Relaxed structures from a DFT study of interstitial O next to interstitial O in ZrO2 (P21/c)

They can include metastable forms and reference structures, such as a clean host or a free molecule. Learned potentials proposed many of the starting structures, and made any amorphous part.

A periodic cell (O98Zr48, charge +2), relaxed in HSE06:
146
Lattice="-4.2653 -10.3944 -5.2491 4.2653 -10.3944 5.2491 -11.1837 5.1972 5.2491" pbc="T T T"
Zr -3.354 -10.16 -3.748
O -4.915 -9.105 -2.748
O -4.435 -11.776 -2.509
O -4.474 -6.551 -2.53
O -7.276 -8.03 -2.255
O -2.609 -14.728 -1.82
O -2.609 -9.504 -1.83
O -7.597 -9.341 -1.818
O -2.605 -4.302 -1.846
Zr -5.972 -5.313 -1.591
Zr -5.884 -10.705 -1.519
Zr -3.78 -13.261 -1.083
Zr -3.78 -8.002 -1.115
O -7.181 -7.194 -1.104
Zr -9.239 -7.964 -1.033
O -2.107 -17.314 -0.788
O -2.09 -12.121 -0.787
O -7.262 -12.002 -0.774
O -12.402 -6.904 -0.785
O -2.099 -6.896 -0.792
O -0.226 -19.51 -0.124
O -5.385 -14.333 -0.115
O -0.225 -14.329 -0.111
O -5.37 -9.163 -0.112
O -10.616 -9.144 -0.099
O -0.23 -9.127 -0.119
O -10.543 -3.948 -0.114
O -5.367 -3.917 -0.125
O -0.244 -3.932 -0.121
O -4.882 -11.684 0.118
O -10.111 -6.484 0.143
O -4.962 -6.489 0.058
O -8.217 -8.7 0.685
O -3.065 -13.869 0.831
O -3.064 -8.678 0.795
O -13.338 -3.491 0.779
O -3.052 -3.503 0.791
O -8.3 -3.36 0.849
O -7.451 -5.833 0.884
Zr -1.358 -17.987 1.088
Zr -6.489 -12.762 1.109
Zr -1.328 -12.776 1.092
Zr -6.426 -7.714 1.067
Zr -1.349 -7.576 1.102
Zr -11.636 -2.37 1.095
Zr -6.526 -2.395 1.099
Zr -1.345 -2.395 1.099
Zr -11.713 -7.578 1.155
Zr -4.277 0.152 1.444
Zr -4.259 -15.374 1.532
Zr 0.922 -15.388 1.507
Zr -9.404 -10.178 1.543
Zr -4.213 -10.196 1.543
Zr 0.905 -10.177 1.524
Zr -9.43 -4.954 1.532
Zr -4.281 -4.989 1.518
Zr 0.883 -4.997 1.526
O -2.49 -16.39 1.773
O -7.695 -11.28 1.847
O -2.519 -11.277 1.823
O -12.859 -6.081 1.844
O -2.577 -6.102 1.837
O -7.662 -0.85 1.811
O -2.554 -0.908 1.898
O -7.926 -6.454 2.104
O -0.671 -14.276 2.516
O -5.816 -14.236 2.516
O -10.975 -9.056 2.52
O -5.803 -9.063 2.507
O -0.676 -9.068 2.504
O -10.969 -3.859 2.503
O -5.845 -3.861 2.508
O -0.678 -3.881 2.509
O -5.755 1.331 2.541
O -10.508 -11.712 2.742
O -5.36 -11.717 2.743
O -0.211 -11.746 2.744
O -5.421 -6.524 2.717
O -0.235 -6.537 2.744
O -10.503 -1.331 2.739
O -5.34 -1.314 2.739
O -5.42 -16.9 2.77
O -10.555 -6.517 2.763
O -8.654 -14.667 3.4
O -8.619 -9.452 3.384
O -3.492 -9.51 3.425
O 1.664 -9.484 3.386
O -8.609 -4.309 3.366
O -3.503 -4.286 3.402
O -8.644 0.9 3.415
O -3.516 -14.786 3.494
Zr -6.987 -15.772 3.721
Zr -12.084 -10.623 3.732
Zr -6.939 -10.609 3.731
Zr -1.78 -10.621 3.713
Zr -12.094 -5.414 3.744
Zr -1.796 -5.409 3.717
Zr -12.071 -0.217 3.722
Zr -6.968 -0.247 3.715
Zr -6.9 -5.401 3.801
Zr 0.451 -8.026 4.139
Zr -9.843 -2.833 4.14
Zr -4.675 -2.794 4.149
Zr -9.853 2.388 4.15
Zr -9.857 -13.188 4.152
Zr -4.7 -13.202 4.158
Zr 0.491 -13.207 4.153
Zr -9.845 -8 4.157
Zr -4.688 -8.011 4.156
O -2.962 -12.141 4.425
O -8.136 -1.721 4.443
O -8.146 -12.075 4.466
O 2.149 -12.068 4.494
O -8.154 -6.851 4.509
O -2.992 -6.893 4.466
O -6.257 -9.116 5.127
O -1.129 -9.14 5.133
O -6.244 -3.918 5.139
O -10.961 -11.666 5.362
O -0.659 -11.66 5.357
O -5.811 -11.647 5.356
O -10.956 -6.463 5.379
O -0.655 -6.471 5.391
O -5.799 -6.45 5.372
O -10.952 -1.271 5.366
O -5.811 -1.255 5.365
O -10.963 3.939 5.368
O 1.238 -8.79 5.98
O -9.071 -8.707 6.025
O -3.933 -8.678 6.04
O -9.062 -3.524 6.003
O -3.918 -3.474 6.026
O -9.123 1.712 6.06
Zr -2.239 -7.564 6.344
Zr -7.383 -2.374 6.349
Zr -7.381 -7.572 6.36
Zr -5.141 -10.167 6.771
Zr -5.137 -4.957 6.775
O -8.572 -11.295 7.085
O -8.589 -6.115 7.114
O -3.44 -6.074 7.075
O -8.584 -0.904 7.084
O -6.706 -9.058 7.757
O -6.713 -3.849 7.752
O -6.245 -6.519 7.996
Zr -7.817 -5.404 8.972

A periodic cell (O98Zr48, charge +1, net moment 1 μB), relaxed in HSE06:
146
Lattice="-4.2653 -10.3944 -5.2491 4.2653 -10.3944 5.2491 -11.1837 5.1972 5.2491" pbc="T T T"
Zr -3.367 -10.154 -3.725
O -4.904 -9.048 -2.745
O -4.497 -11.719 -2.484
O -4.46 -6.51 -2.509
O -7.494 -8.871 -2.037
O -2.594 -14.678 -1.864
O -2.598 -9.475 -1.831
O -2.599 -4.285 -1.839
Zr -5.94 -5.272 -1.605
Zr -6.035 -10.633 -1.494
O -8.141 -10.031 -1.47
Zr -3.803 -13.224 -1.107
Zr -9.196 -8.047 -1.052
Zr -3.813 -8.008 -1.106
O -2.121 -17.251 -0.772
O -7.162 -12.235 -0.826
O -2.11 -12.082 -0.785
O -12.413 -6.907 -0.789
O -2.128 -6.879 -0.782
O -7.45 -6.738 -0.767
O -7.656 -5.532 -0.217
O -0.223 -19.509 -0.126
O -5.364 -14.339 -0.114
O -0.214 -14.324 -0.129
O -10.628 -9.17 -0.085
O -5.42 -9.118 -0.109
O -0.234 -9.124 -0.127
O -10.508 -3.954 -0.131
O -5.32 -3.867 -0.141
O -0.252 -3.926 -0.112
O -4.913 -11.647 0.122
O -10.121 -6.516 0.134
O -5.035 -6.455 0.1
O -3.013 -13.931 0.737
O -3.073 -8.686 0.786
O -8.218 -8.646 0.754
O -13.336 -3.498 0.779
O -3.039 -3.468 0.819
O -8.232 -3.421 0.831
Zr -1.354 -17.973 1.084
Zr -6.494 -12.796 1.097
Zr -1.339 -12.765 1.077
Zr -11.697 -7.581 1.139
Zr -1.347 -7.576 1.092
Zr -11.629 -2.393 1.098
Zr -6.489 -2.376 1.1
Zr -1.336 -2.36 1.124
Zr -6.455 -7.649 1.198
Zr -4.252 -15.366 1.506
Zr 0.937 -15.381 1.501
Zr -9.396 -10.181 1.522
Zr -4.228 -10.193 1.533
Zr 0.907 -10.172 1.521
Zr -9.374 -4.996 1.52
Zr -4.25 -4.978 1.514
Zr 0.886 -4.986 1.521
Zr -4.252 0.227 1.522
O -7.677 -11.273 1.804
O -2.543 -11.302 1.84
O -2.558 -6.101 1.829
O -7.7 -0.882 1.83
O -2.569 -16.53 1.9
O -7.739 -6.226 1.946
O -12.868 -6.092 1.854
O -2.542 -0.831 1.872
O -5.806 -14.269 2.506
O -0.643 -14.254 2.483
O -10.965 -9.057 2.51
O -5.815 -9.076 2.521
O -0.674 -9.061 2.498
O -10.957 -3.879 2.488
O -5.835 -3.915 2.478
O -0.675 -3.86 2.512
O -5.841 1.324 2.512
O -10.505 -11.716 2.736
O -0.213 -11.727 2.748
O -0.227 -6.525 2.732
O -5.407 -1.405 2.719
O -10.514 -1.343 2.743
O -5.39 -16.927 2.765
O -5.365 -11.727 2.751
O -5.355 -6.56 2.753
O -10.528 -6.526 2.751
O -3.395 -14.531 3.281
O -8.651 -14.689 3.412
O -8.622 -9.481 3.388
O -3.487 -9.5 3.415
O 1.68 -9.467 3.368
O -8.629 -4.313 3.395
O -3.517 -4.346 3.414
O -8.657 0.882 3.425
Zr -6.966 -15.8 3.723
Zr -12.083 -10.603 3.715
Zr -6.941 -10.621 3.731
Zr -1.771 -10.603 3.732
Zr -12.084 -5.409 3.725
Zr -6.924 -5.428 3.747
Zr -1.787 -5.419 3.719
Zr -6.963 -0.265 3.712
Zr -12.08 -0.218 3.728
Zr -9.848 -13.202 4.147
Zr -9.837 -8.007 4.144
Zr 0.461 -8.016 4.135
Zr -9.844 -2.837 4.135
Zr -4.684 -2.84 4.142
Zr -4.692 -13.178 4.156
Zr 0.509 -13.169 4.155
Zr -4.677 -8.024 4.177
Zr -9.854 2.378 4.154
O -8.135 -12.096 4.453
O -2.976 -12.072 4.476
O 2.168 -12.052 4.503
O -8.147 -6.882 4.502
O -2.982 -6.902 4.467
O -8.143 -1.722 4.456
O -6.26 -9.137 5.131
O -1.12 -9.108 5.135
O -6.257 -3.939 5.126
O -10.958 -11.661 5.364
O -5.811 -11.662 5.366
O -0.632 -11.607 5.38
O -10.958 -6.462 5.369
O -5.803 -6.468 5.378
O -0.653 -6.463 5.372
O -10.963 -1.269 5.36
O -5.795 -1.279 5.358
O -10.954 3.943 5.384
O 1.257 -8.749 5.932
O -9.064 -8.71 6.021
O -9.069 -3.518 6.01
O -9.117 1.708 6.044
O -3.934 -8.686 6.053
O -3.941 -3.492 6.051
Zr -2.23 -7.565 6.344
Zr -7.376 -2.381 6.343
Zr -7.376 -7.575 6.359
Zr -5.143 -10.176 6.783
Zr -5.143 -4.978 6.775
O -8.566 -11.301 7.084
O -8.593 -6.12 7.112
O -3.434 -6.082 7.079
O -8.584 -0.908 7.08
O -6.712 -9.061 7.762
O -6.708 -3.854 7.75
O -6.252 -6.523 8.002
Zr -7.811 -5.398 8.973

A periodic cell (O98Zr48, charge +2), relaxed in DD-r2SCAN (20.6% exact exchange):
146
Lattice="-4.2734 -10.3983 -5.2344 4.2734 -10.3983 5.2344 -11.1317 5.1992 5.2344" pbc="T T T"
Zr -3.359 -10.171 -3.739
O -4.915 -9.107 -2.739
O -4.424 -11.783 -2.508
O -4.471 -6.556 -2.524
O -7.261 -8.035 -2.252
O -2.627 -14.76 -1.795
O -2.63 -9.54 -1.8
O -7.583 -9.348 -1.812
O -2.622 -4.329 -1.819
Zr -5.968 -5.316 -1.576
Zr -5.869 -10.705 -1.517
Zr -3.775 -13.263 -1.08
Zr -3.775 -8.003 -1.113
O -7.155 -7.201 -1.102
Zr -9.215 -7.965 -1.03
O -2.09 -17.341 -0.803
O -2.069 -12.154 -0.806
O -7.236 -12.019 -0.783
O -12.349 -6.936 -0.803
O -2.077 -6.926 -0.811
O -0.232 -19.521 -0.119
O -5.379 -14.34 -0.108
O -0.232 -14.339 -0.104
O -5.361 -9.17 -0.11
O -10.589 -9.149 -0.093
O -0.237 -9.134 -0.112
O -10.52 -3.951 -0.107
O -5.359 -3.922 -0.117
O -0.25 -3.937 -0.115
O -4.86 -11.688 0.111
O -10.076 -6.484 0.142
O -4.94 -6.493 0.056
O -8.196 -8.695 0.691
O -3.069 -13.857 0.848
O -3.071 -8.657 0.815
O -13.315 -3.468 0.802
O -3.057 -3.485 0.807
O -7.416 -5.821 0.869
O -8.285 -3.347 0.864
Zr -1.351 -18.001 1.087
Zr -6.465 -12.773 1.108
Zr -1.321 -12.789 1.091
Zr -6.403 -7.718 1.067
Zr -1.34 -7.586 1.1
Zr -11.597 -2.376 1.094
Zr -6.502 -2.403 1.097
Zr -1.335 -2.403 1.095
Zr -11.674 -7.586 1.155
Zr -4.259 0.148 1.44
Zr -4.244 -15.388 1.53
Zr 0.921 -15.4 1.506
Zr -9.371 -10.188 1.539
Zr -4.197 -10.205 1.536
Zr 0.906 -10.187 1.52
Zr -9.399 -4.961 1.529
Zr -4.263 -4.996 1.514
Zr 0.885 -5.006 1.522
O -2.472 -16.391 1.76
O -7.652 -11.268 1.829
O -2.488 -11.259 1.796
O -12.794 -6.057 1.817
O -2.546 -6.082 1.813
O -7.614 -0.829 1.786
O -2.528 -0.896 1.879
O -7.89 -6.448 2.091
O -0.668 -14.28 2.516
O -5.797 -14.242 2.517
O -10.941 -9.06 2.519
O -5.783 -9.065 2.505
O -0.673 -9.071 2.504
O -10.936 -3.861 2.504
O -5.828 -3.863 2.507
O -0.674 -3.881 2.509
O -5.734 1.33 2.539
O -0.194 -11.754 2.732
O -10.461 -11.719 2.731
O -5.327 -11.726 2.729
O -5.391 -6.529 2.705
O -0.217 -6.542 2.73
O -10.456 -1.335 2.725
O -5.307 -1.319 2.728
O -5.386 -16.911 2.758
O -10.508 -6.522 2.753
O -8.635 -14.701 3.415
O -8.593 -9.473 3.391
O -3.487 -9.539 3.436
O 1.657 -9.509 3.391
O -8.584 -4.327 3.372
O -3.496 -4.309 3.413
O -8.623 0.874 3.425
O -3.509 -14.812 3.501
Zr -6.949 -15.776 3.713
Zr -12.035 -10.623 3.724
Zr -6.903 -10.61 3.721
Zr -1.761 -10.621 3.703
Zr -12.044 -5.413 3.736
Zr -1.775 -5.408 3.708
Zr -12.022 -0.213 3.712
Zr -6.932 -0.244 3.705
Zr -6.867 -5.399 3.792
Zr -9.813 -13.19 4.141
Zr -4.671 -13.205 4.146
Zr 0.502 -13.209 4.141
Zr -9.803 -7.999 4.147
Zr -4.661 -8.011 4.144
Zr 0.464 -8.026 4.125
Zr -9.801 -2.829 4.129
Zr -4.648 -2.792 4.14
Zr -9.809 2.392 4.138
O -2.922 -12.171 4.394
O -8.089 -12.103 4.436
O -2.95 -6.92 4.434
O -8.078 -1.745 4.411
O 2.176 -12.094 4.463
O -8.101 -6.874 4.484
O -6.227 -9.122 5.118
O -1.115 -9.147 5.125
O -6.213 -3.923 5.132
O -10.904 -11.67 5.346
O -5.766 -11.651 5.336
O -0.632 -11.665 5.336
O -10.893 -1.271 5.345
O -5.767 -1.253 5.347
O -10.904 3.941 5.347
O -10.899 -6.465 5.36
O -5.754 -6.452 5.352
O -0.625 -6.474 5.37
O 1.248 -8.784 5.969
O -9.04 -8.69 6.031
O -3.916 -8.659 6.044
O -9.028 -3.505 6.004
O -3.899 -3.456 6.03
O -9.091 1.736 6.065
Zr -7.334 -7.582 6.345
Zr -2.207 -7.574 6.327
Zr -7.336 -2.381 6.333
Zr -5.101 -10.178 6.752
Zr -5.096 -4.967 6.758
O -8.504 -11.277 7.047
O -3.383 -6.054 7.037
O -8.516 -0.883 7.045
O -8.521 -6.096 7.076
O -6.663 -9.061 7.742
O -6.67 -3.849 7.736
O -6.189 -6.526 7.968
Zr -7.759 -5.402 8.947

A periodic cell (O98Zr48, charge +1, net moment 1 μB), relaxed in DD-r2SCAN (20.6% exact exchange):
146
Lattice="-4.2734 -10.3983 -5.2344 4.2734 -10.3983 5.2344 -11.1317 5.1992 5.2344" pbc="T T T"
Zr -3.373 -10.165 -3.714
O -4.906 -9.051 -2.733
O -4.487 -11.724 -2.484
O -4.452 -6.516 -2.506
O -7.475 -8.883 -2.016
O -2.61 -14.708 -1.843
O -2.616 -9.504 -1.804
O -2.615 -4.31 -1.813
Zr -5.928 -5.275 -1.599
Zr -6.024 -10.632 -1.491
O -8.131 -10.041 -1.446
Zr -3.798 -13.226 -1.105
Zr -3.807 -8.008 -1.102
Zr -9.174 -8.045 -1.047
O -2.102 -17.28 -0.789
O -7.13 -12.258 -0.842
O -2.089 -12.112 -0.805
O -12.362 -6.938 -0.809
O -2.108 -6.906 -0.798
O -7.432 -6.739 -0.762
O -7.64 -5.534 -0.202
O -0.229 -19.521 -0.121
O -5.357 -14.349 -0.107
O -0.22 -14.333 -0.124
O -10.603 -9.174 -0.08
O -5.412 -9.125 -0.104
O -0.241 -9.131 -0.12
O -10.483 -3.958 -0.124
O -5.312 -3.874 -0.137
O -0.26 -3.931 -0.105
O -4.89 -11.651 0.115
O -10.09 -6.515 0.134
O -5.015 -6.458 0.093
O -3.014 -13.921 0.747
O -3.079 -8.666 0.805
O -8.202 -8.636 0.767
O -13.311 -3.476 0.797
O -8.214 -3.416 0.843
O -3.045 -3.449 0.838
Zr -1.344 -17.988 1.081
Zr -6.469 -12.806 1.094
Zr -1.329 -12.777 1.073
Zr -11.659 -7.59 1.139
Zr -1.338 -7.585 1.09
Zr -11.59 -2.4 1.095
Zr -6.464 -2.384 1.096
Zr -1.327 -2.368 1.122
Zr -6.433 -7.657 1.194
Zr -4.236 -15.379 1.503
Zr 0.94 -15.392 1.496
Zr -9.362 -10.192 1.515
Zr -4.212 -10.203 1.528
Zr 0.909 -10.183 1.517
Zr -9.345 -5.005 1.521
Zr -4.233 -4.987 1.51
Zr 0.888 -4.994 1.516
Zr -4.237 0.221 1.517
O -7.63 -11.256 1.78
O -2.514 -11.288 1.815
O -12.805 -6.07 1.827
O -2.526 -6.08 1.804
O -7.653 -0.863 1.807
O -2.545 -16.53 1.883
O -7.701 -6.22 1.937
O -2.518 -0.817 1.855
O -5.787 -14.274 2.506
O -0.636 -14.258 2.478
O -10.929 -9.06 2.508
O -5.795 -9.078 2.521
O -0.67 -9.064 2.497
O -10.924 -3.88 2.488
O -5.816 -3.916 2.476
O -0.671 -3.861 2.511
O -5.817 1.325 2.513
O -10.457 -11.724 2.723
O -5.33 -11.736 2.737
O -0.195 -11.735 2.735
O -5.321 -6.564 2.739
O -10.481 -6.532 2.741
O -0.209 -6.531 2.72
O -5.371 -1.407 2.705
O -10.466 -1.347 2.73
O -5.355 -16.935 2.755
O -3.381 -14.553 3.281
O -8.631 -14.721 3.424
O -8.599 -9.507 3.397
O -3.48 -9.529 3.425
O 1.673 -9.494 3.377
O -3.511 -4.372 3.426
O -8.607 -4.336 3.406
O -8.635 0.856 3.437
Zr -6.931 -15.802 3.715
Zr -12.032 -10.604 3.703
Zr -6.903 -10.621 3.721
Zr -1.752 -10.605 3.722
Zr -12.034 -5.407 3.717
Zr -6.888 -5.427 3.74
Zr -1.766 -5.417 3.71
Zr -6.926 -0.262 3.702
Zr -12.03 -0.215 3.718
Zr -9.804 -13.203 4.135
Zr -4.662 -13.183 4.143
Zr 0.521 -13.171 4.142
Zr -9.792 -8.006 4.133
Zr 0.474 -8.017 4.123
Zr -9.801 -2.833 4.125
Zr -4.654 -2.835 4.129
Zr -9.811 2.383 4.142
Zr -4.648 -8.023 4.165
O -8.077 -12.126 4.42
O -2.936 -12.099 4.448
O -2.938 -6.931 4.434
O -8.083 -1.748 4.423
O 2.194 -12.079 4.474
O -8.089 -6.907 4.476
O -6.229 -9.144 5.124
O -1.105 -9.117 5.127
O -6.224 -3.941 5.119
O -10.899 -11.666 5.344
O -5.765 -11.665 5.347
O -10.899 -6.464 5.349
O -10.903 -1.27 5.34
O -5.75 -1.277 5.336
O -0.602 -11.613 5.359
O -5.756 -6.469 5.357
O -0.623 -6.467 5.352
O -10.895 3.945 5.363
O 1.263 -8.738 5.928
O -9.031 -8.691 6.026
O -9.036 -3.497 6.013
O -9.087 1.732 6.047
O -3.916 -8.667 6.057
O -3.923 -3.468 6.054
Zr -7.328 -7.585 6.343
Zr -2.198 -7.574 6.328
Zr -7.328 -2.388 6.325
Zr -5.103 -10.187 6.764
Zr -5.101 -4.985 6.755
O -8.496 -11.283 7.044
O -3.377 -6.06 7.038
O -8.515 -0.886 7.039
O -8.524 -6.102 7.074
O -6.669 -9.065 7.747
O -6.665 -3.855 7.734
O -6.195 -6.529 7.973
Zr -7.752 -5.396 8.948

A periodic cell (O98Zr48, charge +2), relaxed in r2SCAN:
146
Lattice="-4.2817 -10.4501 -5.2588 4.2817 -10.4501 5.2588 -11.1779 5.2251 5.2588" pbc="T T T"
Zr -3.367 -10.218 -3.759
O -4.931 -9.152 -2.753
O -4.432 -11.843 -2.52
O -4.48 -6.59 -2.536
O -7.303 -8.08 -2.268
O -2.634 -14.836 -1.801
O -2.637 -9.592 -1.804
O -7.62 -9.42 -1.811
O -2.63 -4.356 -1.822
Zr -5.985 -5.347 -1.58
Zr -5.884 -10.761 -1.523
Zr -3.788 -13.335 -1.088
Zr -3.787 -8.047 -1.121
O -7.2 -7.206 -1.071
Zr -9.246 -8.006 -1.04
O -2.096 -17.429 -0.809
O -2.076 -12.218 -0.813
O -7.258 -12.082 -0.795
O -12.392 -6.973 -0.812
O -2.081 -6.966 -0.822
O -0.236 -19.619 -0.122
O -5.401 -14.412 -0.11
O -0.236 -14.412 -0.106
O -10.629 -9.197 -0.094
O -5.382 -9.215 -0.113
O -0.241 -9.181 -0.115
O -10.56 -3.971 -0.109
O -0.254 -3.958 -0.117
O -5.383 -3.941 -0.119
O -4.872 -11.746 0.114
O -10.106 -6.514 0.143
O -4.948 -6.523 0.056
O -8.224 -8.74 0.699
O -3.082 -8.698 0.822
O -13.364 -3.482 0.81
O -3.069 -3.499 0.816
O -3.077 -13.93 0.853
O -7.422 -5.828 0.882
O -8.316 -3.36 0.872
Zr -1.352 -18.088 1.095
Zr -6.487 -12.831 1.114
Zr -1.325 -12.85 1.099
Zr -6.424 -7.751 1.07
Zr -1.344 -7.619 1.106
Zr -11.637 -2.384 1.1
Zr -6.525 -2.409 1.105
Zr -1.339 -2.41 1.102
Zr -11.713 -7.621 1.161
Zr -4.28 0.152 1.448
Zr -4.266 -15.46 1.535
Zr 0.922 -15.472 1.511
Zr -4.215 -10.251 1.541
Zr -9.408 -10.233 1.542
Zr 0.905 -10.233 1.525
Zr -9.434 -4.982 1.535
Zr -4.282 -5.017 1.519
Zr 0.885 -5.026 1.526
O -2.492 -16.484 1.773
O -7.681 -11.321 1.832
O -2.5 -11.315 1.801
O -12.84 -6.085 1.82
O -2.556 -6.109 1.815
O -7.645 -0.83 1.791
O -2.537 -0.897 1.879
O -7.926 -6.487 2.107
O -0.677 -14.353 2.525
O -5.825 -14.311 2.527
O -10.986 -9.104 2.529
O -5.81 -9.11 2.516
O -0.681 -9.115 2.513
O -10.98 -3.881 2.513
O -5.852 -3.878 2.519
O -0.682 -3.9 2.519
O -5.766 1.339 2.546
O -10.499 -11.779 2.745
O -5.346 -11.784 2.743
O -0.194 -11.814 2.746
O -5.408 -6.562 2.719
O -0.217 -6.575 2.744
O -10.493 -1.343 2.739
O -5.326 -1.324 2.742
O -5.41 -16.992 2.769
O -10.545 -6.557 2.768
O -8.671 -14.778 3.435
O 1.656 -9.562 3.416
O -8.63 -9.525 3.413
O -8.618 -4.351 3.392
O -3.512 -4.334 3.434
O -8.659 0.875 3.446
O -3.523 -14.881 3.517
O -3.503 -9.589 3.456
Zr -6.978 -15.858 3.733
Zr -12.08 -10.681 3.742
Zr -6.93 -10.667 3.74
Zr -1.77 -10.679 3.723
Zr -1.784 -5.439 3.727
Zr -12.066 -0.219 3.731
Zr -6.96 -0.248 3.725
Zr -12.09 -5.445 3.756
Zr -6.891 -5.432 3.809
Zr 0.458 -8.069 4.143
Zr -9.842 -2.848 4.145
Zr -9.856 -13.259 4.158
Zr -4.695 -13.274 4.163
Zr 0.497 -13.28 4.158
Zr -4.684 -8.056 4.16
Zr -9.846 -8.044 4.164
Zr -4.672 -2.81 4.156
Zr -9.851 2.4 4.155
O -2.939 -12.231 4.412
O -2.967 -6.958 4.448
O -8.112 -1.756 4.427
O -8.123 -12.168 4.45
O 2.181 -12.162 4.476
O -8.135 -6.912 4.498
O -6.26 -9.168 5.14
O -1.127 -9.192 5.146
O -6.245 -3.942 5.154
O -10.946 -11.728 5.372
O -5.79 -11.707 5.362
O -0.637 -11.724 5.362
O -10.941 -6.497 5.387
O -5.779 -6.484 5.378
O -0.632 -6.505 5.395
O -10.935 -1.277 5.371
O -5.791 -1.26 5.373
O -10.946 3.961 5.372
O 1.245 -8.822 6.007
O -9.069 -3.519 6.038
O -9.081 -8.728 6.065
O -3.939 -8.699 6.076
O -3.921 -3.47 6.062
O -9.131 1.747 6.097
Zr -7.366 -7.615 6.376
Zr -2.222 -7.607 6.359
Zr -7.368 -2.388 6.364
Zr -5.13 -10.224 6.781
Zr -5.126 -4.986 6.786
O -8.541 -11.329 7.073
O -8.559 -6.121 7.102
O -3.407 -6.081 7.063
O -8.555 -0.884 7.073
O -6.701 -9.106 7.776
O -6.708 -3.867 7.771
O -6.218 -6.56 8.006
Zr -7.796 -5.434 8.991

A periodic cell (O98Zr48, charge +1, net moment 1 μB), relaxed in r2SCAN:
146
Lattice="-4.2817 -10.4501 -5.2588 4.2817 -10.4501 5.2588 -11.1779 5.2251 5.2588" pbc="T T T"
Zr -3.382 -10.211 -3.735
O -4.922 -9.096 -2.748
O -4.496 -11.784 -2.494
O -4.463 -6.552 -2.515
O -7.497 -8.926 -2.031
O -2.619 -14.785 -1.843
O -2.622 -9.556 -1.809
O -2.622 -4.336 -1.816
Zr -5.951 -5.31 -1.596
Zr -6.042 -10.687 -1.496
O -8.16 -10.102 -1.447
Zr -3.813 -13.296 -1.111
Zr -9.202 -8.084 -1.05
Zr -3.819 -8.052 -1.11
O -2.108 -17.369 -0.798
O -7.155 -12.322 -0.849
O -2.096 -12.177 -0.812
O -12.406 -6.975 -0.817
O -2.111 -6.946 -0.809
O -7.442 -6.795 -0.766
O -7.659 -5.547 -0.204
O -0.233 -19.619 -0.124
O -5.38 -14.422 -0.11
O -0.225 -14.406 -0.124
O -10.644 -9.219 -0.08
O -5.432 -9.17 -0.107
O -0.244 -9.178 -0.123
O -10.524 -3.978 -0.128
O -0.264 -3.952 -0.107
O -5.332 -3.891 -0.137
O -4.906 -11.708 0.117
O -10.125 -6.547 0.134
O -5.018 -6.488 0.098
O -3.029 -13.987 0.76
O -8.233 -8.682 0.777
O -3.088 -8.707 0.813
O -13.36 -3.49 0.805
O -3.056 -3.463 0.846
O -8.242 -3.431 0.848
Zr -1.348 -18.071 1.089
Zr -6.493 -12.864 1.102
Zr -1.333 -12.837 1.083
Zr -11.7 -7.624 1.146
Zr -1.34 -7.619 1.097
Zr -11.631 -2.408 1.103
Zr -6.485 -2.392 1.103
Zr -1.332 -2.375 1.129
Zr -6.455 -7.685 1.193
Zr -4.26 -15.454 1.505
Zr 0.937 -15.465 1.503
Zr -9.401 -10.238 1.52
Zr -4.231 -10.246 1.532
Zr 0.909 -10.229 1.521
Zr -9.376 -5.028 1.519
Zr -4.25 -5.006 1.514
Zr 0.887 -5.015 1.522
Zr -4.255 0.229 1.525
O -7.661 -11.311 1.786
O -2.526 -11.341 1.82
O -12.853 -6.098 1.831
O -2.536 -6.108 1.807
O -7.683 -0.864 1.811
O -2.561 -16.61 1.889
O -2.529 -0.82 1.859
O -7.742 -6.261 1.954
O -5.812 -14.343 2.517
O -0.646 -14.33 2.491
O -10.976 -9.105 2.519
O -5.824 -9.121 2.528
O -0.679 -9.109 2.506
O -10.966 -3.901 2.495
O -5.845 -3.936 2.487
O -0.681 -3.879 2.522
O -5.844 1.334 2.524
O -10.495 -11.783 2.737
O -0.196 -11.794 2.749
O -0.209 -6.564 2.733
O -10.503 -1.356 2.743
O -5.392 -1.416 2.719
O -5.374 -17.017 2.768
O -5.351 -11.793 2.751
O -10.519 -6.567 2.754
O -5.343 -6.595 2.752
O -3.39 -14.613 3.292
O -8.666 -14.798 3.445
O -8.637 -9.559 3.419
O -3.498 -9.578 3.444
O 1.675 -9.545 3.396
O -8.639 -4.359 3.423
O -3.528 -4.398 3.447
O -8.671 0.858 3.457
Zr -6.959 -15.886 3.735
Zr -12.078 -10.661 3.724
Zr -6.933 -10.677 3.739
Zr -1.761 -10.662 3.741
Zr -1.775 -5.45 3.728
Zr -12.079 -5.439 3.735
Zr -6.953 -0.266 3.722
Zr -12.074 -0.221 3.737
Zr -6.912 -5.457 3.762
Zr 0.469 -8.063 4.139
Zr -9.842 -2.854 4.139
Zr -4.678 -2.854 4.147
Zr -9.847 -13.273 4.152
Zr -4.692 -13.246 4.162
Zr 0.515 -13.243 4.159
Zr -9.836 -8.05 4.151
Zr -4.673 -8.068 4.18
Zr -9.854 2.39 4.16
O -8.11 -12.19 4.436
O -8.118 -1.758 4.439
O -2.955 -12.159 4.466
O 2.197 -12.143 4.489
O -2.955 -6.968 4.45
O -8.124 -6.945 4.492
O -6.262 -9.19 5.146
O -1.119 -9.162 5.15
O -6.256 -3.961 5.142
O -10.942 -11.723 5.371
O -5.789 -11.722 5.373
O -0.609 -11.669 5.385
O -10.942 -6.496 5.376
O -5.781 -6.5 5.384
O -0.63 -6.5 5.376
O -10.944 -1.275 5.365
O -5.775 -1.283 5.363
O -10.937 3.965 5.389
O 1.261 -8.778 5.958
O -9.076 -3.512 6.045
O -9.073 -8.73 6.061
O -3.939 -8.708 6.089
O -3.944 -3.483 6.087
O -9.127 1.743 6.081
Zr -7.361 -7.619 6.375
Zr -2.213 -7.608 6.359
Zr -7.361 -2.395 6.357
Zr -5.131 -10.234 6.793
Zr -5.13 -5.005 6.786
O -8.536 -11.337 7.072
O -8.562 -6.128 7.1
O -3.398 -6.087 7.067
O -8.555 -0.886 7.067
O -6.706 -9.11 7.781
O -6.702 -3.873 7.768
O -6.224 -6.563 8.012
Zr -7.789 -5.428 8.992
